Relaxed surfaces of MgB10H8 (C2/c)

Miller indices refer to the conventional cell with roughly a = 12.5 Å, b = 11.3 Å, c = 10.6 Å, beta = 136.0°. A slab's termination, or an adsorbate's site, needn't be the most stable one. Unless it was free, the lattice is the bulk crystal's, which may come from another functional.

A (11-1) slab (40 B, 32 H and 4 Mg atoms), relaxed in r2SCAN with the first 21 atoms held:
76
Lattice="8.3835 0 0 -3.7823 8.1853 0 0 0 28.4523" pbc="T T F"
B 6.671 2.659 11.566
B -0.198 3.445 11.556
B -1.8 4.371 11.642
H 0.258 5.993 11.577
H -3.558 8.061 11.929
H 6.263 1.869 12.386
H 0.607 3.247 12.441
H 6.091 4.915 12.607
Mg -1.238 3.302 13.686
H -0.184 1.688 14.766
H 5.301 3.356 14.932
H -0.356 4.734 14.987
H -2.7 6.728 15.444
B -0.676 2.232 15.731
H 5.65 0.611 15.796
B 6.105 3.158 15.817
B -0.764 3.945 15.807
H 2.612 1.139 16.133
B 6.256 1.461 16.412
B -2.466 7.05 16.565
B 2.119 0.311 16.863
H -2.692 6.838 7.142
H 6.46 0.138 7.394
H 0.837 1.56 7.482
H -1.505 3.443 7.839
B -3.266 7.194 8.122
B 0.42 0.74 8.22
H 3.1 5.53 8.164
B 3.5 8.065 8.211
H 0.02 6.025 8.509
B 3.692 6.389 8.789
B -1.268 3.762 8.957
B -0.458 5.203 9.255
H 1.467 3.563 9.606
B -2.641 8.13 9.57
B 7.909 0.839 9.697
Mg 1.681 5.733 9.728
B 5.298 6.397 9.759
H 2.238 0.277 9.898
B 0.312 3.799 9.885
B 2.991 7.67 9.866
H 4.815 3.107 9.963
B -1.955 5.156 10.025
B -0.837 2.44 10.127
B 5.928 3.411 10.249
H 1.825 7.855 10.15
B 3.771 6.264 10.506
B 4.578 7.703 10.833
B -0.346 5.146 10.962
H 3.284 5.416 11.212
B -0.046 3.202 17.134
B -1.655 4.17 17.221
H 0.256 6.855 17.24
Mg 4.233 0.853 17.442
B -0.548 1.465 17.359
H 1.063 3.502 17.447
B 5.574 2.813 17.481
H 3.603 6.407 17.546
B -0.906 7.092 17.496
B 0.616 0.256 17.624
H 4.411 3.045 17.732
B -2.06 5.73 17.757
B 4.714 6.703 17.851
B 6.329 1.407 18.117
B -1.252 2.853 18.415
B 2.203 0.261 18.567
H 5.831 0.577 18.842
H 2.811 1.111 19.179
B 5.439 5.963 19.174
B -1.432 6.748 19.158
B -3.03 7.674 19.247
H -1.018 3.177 19.538
H 5.035 5.178 20.004
H -0.625 6.549 20.048
H 0.262 0.032 20.22
Mg -2.441 6.627 21.307

A (110) slab (40 B, 32 H and 4 Mg atoms), relaxed in r2SCAN with the first 25 atoms held:
76
Lattice="8.3835 0 0 -2.5442 9.0387 0 0 0 27.6828" pbc="T T F"
B 3.032 0.966 11.442
B 5.075 2.986 11.49
B 5.796 1.47 11.581
H 5.483 4.102 11.711
H 1.87 0.88 11.775
B 4.591 0.204 11.981
H 6.906 1.372 11.999
B 4.186 1.919 12.446
H 2.281 8.473 12.858
H 3.139 4.795 13.635
B 3.778 2.31 14.048
H 1.059 2.857 14.494
B 3.373 4.025 14.512
H 6.095 3.348 14.718
H 2.481 0.127 14.782
B 2.169 2.758 14.913
B 2.889 1.243 15.004
B 4.932 3.263 15.052
H -0.677 5.616 15.566
B 4.404 1.677 15.66
B 4.176 4.556 15.89
H 1.873 7.065 15.916
H 5.208 0.825 15.972
H 4.669 5.618 16.193
B 2.671 3.887 16.253
B 4.928 7.023 7.218
B 4.678 8.533 7.607
H 2.277 7.452 7.656
H -1.046 7.982 7.841
H 3.704 4.728 7.87
B 4.125 5.845 8.081
B 3.382 7.341 8.082
B -2.198 7.856 8.211
H 3.111 1.195 8.677
B 5.663 6.278 8.733
B 7.949 0.145 8.948
H 5.657 2.638 9.029
H 6.446 5.407 9.063
H 0.083 1.199 9.254
B 3.893 8.504 9.355
B 4.053 6.691 9.596
B 3.712 1.134 9.727
Mg 4.596 4.402 9.78
Mg -0.862 8.959 9.786
B 5.507 7.72 9.877
B 5.164 2.122 10.009
B 5.289 0.346 10.24
H 0.75 7.651 10.298
H 2.757 3.402 10.522
H 3.623 6.124 10.587
B 1.242 8.711 10.604
B 3.561 2.551 10.835
H 6.052 7.691 10.962
B 2.801 2.104 16.486
B -0.071 5.557 16.614
Mg 6.281 4.319 16.697
Mg 0.83 8.843 16.684
B 4.252 3.094 16.768
B 1.38 6.546 16.896
B 1.511 4.765 17.128
H -0.484 3.033 17.183
H -1.026 7.825 17.41
H 2.309 1.584 17.464
B 0.008 4.094 17.49
B -0.222 6.975 17.721
H 4.858 3.034 17.816
B -0.749 5.383 18.33
B 1.297 7.41 18.377
B 2.018 5.891 18.467
H 1.706 8.524 18.601
H 6.474 5.298 18.668
B 0.813 4.619 18.868
H 3.129 5.791 18.879
B 0.415 6.329 19.313
H 1.047 3.853 19.745
H 0.132 6.599 20.433

A (22-1) slab (60 B, 48 H and 6 Mg atoms), relaxed in r2SCAN with the first 49 atoms held:
114
Lattice="8.3835 0 0 2.057 15.1209 0 0 0 28.4221" pbc="T T F"
H 6.471 11.894 11.404
B 8.787 13.124 11.528
H 4.859 9.489 11.683
B 9.193 11.385 11.896
H 2.309 8.04 12.031
Mg 3.363 6.102 12.152
H 4.418 4.165 12.274
B 5.917 0.819 12.409
H 1.867 2.716 12.622
B 8.38 14.202 12.776
H 0.255 0.311 12.9
H 5.66 14.892 12.925
H 9.427 11.1 13.028
B 7.476 0.386 13.236
H 7.213 3.003 13.179
H 1.519 5.523 13.256
B 6.77 14.995 13.342
B 6.72 1.92 13.393
B 3.925 4.15 13.381
B 2.474 3.14 13.582
B 2.323 4.907 13.922
B 5.216 1.489 14.021
H 4.245 6.686 13.997
B 7.49 13.688 14.113
Mg 0.444 2.079 14.211
B 3.837 5.592 14.309
B 4.055 2.669 14.401
H 7.082 12.593 14.425
B 9.005 14.372 14.5
B 6.797 1.018 14.84
B 5.346 0.009 15.041
B 2.551 2.239 15.029
B 4.558 4.284 15.08
H 2.058 1.156 15.243
B 1.794 3.772 15.186
H 9.809 13.756 15.166
H 1.901 8.179 15.394
H 0.632 3.847 15.522
H 5.668 4.387 15.497
B 2.948 5.077 15.646
H 7.403 1.443 15.8
B 3.353 3.339 16.013
H 6.91 15.114 16.148
Mg 7.964 13.177 16.27
H 9.019 11.239 16.391
B 2.135 7.894 16.526
H 6.468 9.79 16.739
B 2.54 6.155 16.894
H 4.857 7.385 17.018
H 3.102 9.162 7.14
Mg 9.172 14.206 7.989
H 1.871 12.228 8.153
B 3.364 8.88 8.264
H 7.703 10.769 8.5
B 3.732 7.233 8.725
H 9.423 7.856 8.812
H 6.097 8.34 8.757
H 4.666 11.055 9.041
B 4.937 8.437 9.082
H 7.349 13.578 9.146
B 2.141 7.955 9.244
B 4.182 9.969 9.256
B 9.758 12.211 9.26
B 8.312 11.196 9.459
B 8.16 12.959 9.804
B 2.669 9.558 9.908
H 10.074 14.743 9.881
B 2.884 6.593 9.958
Mg 6.276 10.166 10.109
B 9.669 13.646 10.188
H 2.469 5.512 10.294
B 1.508 10.73 10.281
B 4.398 7.32 10.391
B 4.254 9.079 10.717
B 2.801 8.057 10.917
B 8.389 10.289 10.905
H 5.218 6.691 11.015
B 2.01 12.34 10.96
H 7.896 9.204 11.114
B 7.636 11.822 11.069
H 5.683 1.099 11.275
H 3.121 12.442 11.375
H 8.227 6.821 17.027
H 3.597 3.056 17.14
B 3.681 7.436 17.344
H 3.467 10.068 17.325
B 0.953 6.917 17.464
B 2.963 8.983 17.516
B 8.532 11.213 17.504
H 6.109 12.586 17.451
B 7.062 10.182 17.713
B 6.934 11.942 18.044
B 1.468 8.513 18.15
H 8.856 13.77 18.181
B 1.671 5.592 18.26
Mg 5.057 8.875 18.398
H 1.244 4.507 18.481
B 8.682 9.678 18.504
B 8.484 12.66 18.452
B 3.173 6.28 18.632
B 3.01 8.045 18.959
H 4.018 5.66 19.201
B 1.581 7.015 19.182
B 7.174 9.26 19.153
B 9.247 11.287 19.162
H 6.739 8.157 19.364
B 6.401 10.775 19.353
H 1.964 11.369 19.587
B 7.666 11.921 19.637
H 5.272 10.931 19.722
H 3.633 8.472 19.921
H 1.033 7.032 20.241
B 8 10.331 20.161
H 8.282 10.072 21.282

A (11-1) slab (80 B, 64 H and 8 Mg atoms), relaxed in r2SCAN:
152
Lattice="9.0169 0 0 -1.9837 15.2206 0 0 0 29.5317" pbc="T T F"
Mg 0.041 0.017 7.255
H 5.179 14.944 8.242
H 1.686 7.281 8.276
H 0.866 1.639 8.405
H 4.492 6.222 8.518
H 4.406 9.321 8.479
H -1.013 13.816 8.501
H 7.292 7.521 8.899
H 1.755 15.164 8.94
B 2.349 7.594 9.215
B 5.865 15.166 9.231
B 0.347 1.008 9.316
H 7.243 2.495 9.251
B 3.94 6.946 9.276
B 3.835 8.667 9.296
H 1.722 10.138 9.323
B -1.56 14.52 9.328
H -0.018 5.042 9.621
H 3.482 12.683 9.588
B 7.755 1.6 9.882
B 2.252 9.217 9.92
B 7.473 7.178 10.022
B 1.958 14.8 10.058
B -0.57 5.847 10.338
B 2.936 13.46 10.332
B 2.971 6.612 10.646
B 6.466 14.191 10.641
B 1.002 0.032 10.73
H 6.158 4.775 10.691
B 4.476 7.668 10.741
H 0.646 12.407 10.714
B 7.084 0.169 10.84
B 1.598 7.764 10.869
Mg 2.567 11.283 10.924
B 0.247 1.657 10.963
Mg 8.057 3.725 10.979
H 2.794 5.473 10.96
B 6.842 5.743 10.954
B 3.742 9.274 10.974
H -1.178 9.549 11.005
H 6.264 13.065 10.961
B 1.351 13.354 10.976
H 4.326 1.944 11.051
B 0.005 7.236 11.107
B 3.515 14.844 11.104
H 0.949 2.61 11.21
B 6.079 7.353 11.189
H 4.425 10.245 11.245
B 7.642 8.415 11.306
B 0.604 14.97 11.262
B 4.137 0.808 11.351
B 7.666 1.566 11.585
B 2.15 9.175 11.637
B 8.637 0.232 11.904
B 3.114 7.832 11.941
B -0.676 5.797 12.043
B 2.868 13.394 12.035
H 7.117 2.363 12.306
H 1.606 9.974 12.364
B 6.73 6.364 12.613
B 6.638 8.075 12.61
H 3.395 12.489 12.638
B 1.269 13.962 12.647
B 3.171 0.448 12.68
H -0.169 4.886 12.666
B -0.78 7.433 12.717
B 2.778 15.03 12.736
H 6.841 15.11 13.027
H 3.313 7.494 13.068
H 6.093 8.78 13.429
H 2.628 1.139 13.507
H 6.2 5.718 13.493
H 0.756 13.305 13.525
H 5.47 0.019 13.698
H -0.116 7.67 13.705
Mg 6.98 7.367 14.734
Mg 1.586 14.942 14.798
H 5.08 7.069 15.834
H -0.335 14.638 15.827
H 4.35 1.37 16.038
H 7.922 5.949 16.025
H 7.81 9.004 16.007
H 2.473 13.529 16.102
H 1.725 7.199 16.504
H 5.253 14.815 16.464
B 5.788 7.278 16.795
B 0.329 14.876 16.815
B 3.82 0.724 16.919
H 1.702 2.202 16.866
B 7.378 6.64 16.852
B 7.297 8.346 16.885
H 5.171 9.82 16.894
B 1.928 14.234 16.921
H 3.433 4.725 17.226
H 6.96 12.335 17.167
B 2.209 1.291 17.488
B 5.698 8.914 17.496
B 1.913 6.856 17.627
B 5.452 14.477 17.591
B 2.884 5.522 17.947
B 6.416 13.133 17.895
B 6.413 6.28 18.18
B 0.924 13.894 18.225
H 0.584 4.478 18.322
B 7.962 7.339 18.27
H 4.141 12.063 18.287
B 2.487 14.956 18.342
B 5.051 7.465 18.427
B -0.456 15.073 18.425
H 6.224 5.144 18.481
H 0.728 12.76 18.526
B 3.707 1.345 18.578
H 7.756 1.615 18.572
Mg 2.493 3.363 18.552
B 1.286 5.431 18.569
B 7.215 8.955 18.555
H 2.302 9.244 18.571
Mg 5.999 11.026 18.608
B 4.824 13.035 18.557
B 3.466 6.919 18.692
B 6.968 14.545 18.663
H 4.392 2.313 18.841
B 0.531 7.056 18.802
H -1.097 9.902 18.817
B 4.09 14.641 18.79
B 7.579 0.476 18.885
B 2.1 8.118 18.891
B 2.103 1.241 19.194
B 5.63 8.849 19.199
B 6.608 7.509 19.474
B 1.093 15.13 19.51
B 2.794 5.488 19.649
B 6.314 13.092 19.612
H 1.551 2.046 19.911
H 5.084 9.626 19.944
B 1.186 6.08 20.215
B 1.109 7.789 20.203
H 6.844 12.171 20.208
B 4.731 13.642 20.236
B 6.609 0.142 20.256
H 3.307 4.594 20.281
B 2.701 7.143 20.3
B 6.217 14.714 20.316
H 6.811 7.145 20.591
H 1.274 14.788 20.632
H 6.058 0.866 21.014
H 0.562 8.492 21.031
H 0.667 5.449 21.127
H 4.16 12.988 21.053
H 3.387 7.364 21.29
H 6.88 15.028 21.256
Mg 1.492 7.071 22.277
